Relaxed structures: SrBiBS4

In SrBiBS4, a fraction x of the Sr atoms was replaced by Ca. Every composition used one cell of 14 atoms with 2 of these sites, and the atoms and the lattice relaxed.

SrBiBS4 (C2/m), relaxed in rev-vdW-DF2 (CP2K):
{"group": "C2/m", "cell": {"a": 14.197, "b": 6.209, "c": 7.544, "beta": 101.98}, "sites": [["B", "4i", 0.106, 0, 0.6513], ["Bi", "4i", 0.0325, 0.5, 0.7583], ["S", "4i", 0.0352, 0, 0.8255], ["S", "4i", 0.1594, 0.5, 0.0617], ["S", "8j", 0.1411, 0.2516, 0.5632], ["Sr", "4i", 0.1851, 0, 0.1877]]}

SrCaBi2B2S8 (Cm), relaxed in PBEsol (our DFT code) (doubtful: two programs disagree under PBEsol):
{"group": "Cm", "cell": {"a": 13.466, "b": 6.115, "c": 7.944, "beta": 105.04}, "sites": [["B", "2a", 0.1037, 0, 0.6712], ["B", "2a", 0.3961, 0.5, 0.3301], ["Bi", "2a", 0.026, 0.5, 0.7508], ["Bi", "2a", 0.4736, 0, 0.2462], ["Ca", "2a", 0.3088, 0.5, 0.8575], ["S", "2a", 0.0175, 0, 0.812], ["S", "2a", 0.1592, 0.5, 0.0483], ["S", "2a", 0.3447, 0, 0.9461], ["S", "2a", 0.4721, 0.5, 0.1731], ["S", "4b", 0.1466, 0.2549, 0.6007], ["S", "4b", 0.359, 0.2445, 0.4071], ["Sr", "2a", 0.1873, 0, 0.149]]}

CaBiBS4 (C2/m), relaxed in PBEsol (our DFT code):
{"group": "C2/m", "cell": {"a": 12.893, "b": 6.099, "c": 8.378, "beta": 107.37}, "sites": [["B", "4i", 0.104, 0, 0.684], ["Bi", "4i", 0.0185, 0.5, 0.7469], ["Ca", "4i", 0.1885, 0, 0.12], ["S", "4i", 0.0128, 0, 0.8122], ["S", "4i", 0.1538, 0.5, 0.0409], ["S", "8j", 0.1484, 0.2557, 0.6198]]}

CaBiBS4 (C2/m), relaxed in rev-vdW-DF2 (CP2K):
{"group": "C2/m", "cell": {"a": 13.0, "b": 6.187, "c": 8.404, "beta": 106.7}, "sites": [["B", "4i", 0.106, 0, 0.6805], ["Bi", "4i", 0.018, 0.5, 0.7469], ["Ca", "4i", 0.188, 0, 0.1254], ["S", "4i", 0.0169, 0, 0.8141], ["S", "4i", 0.1555, 0.5, 0.0418], ["S", "8j", 0.15, 0.2532, 0.6144]]}
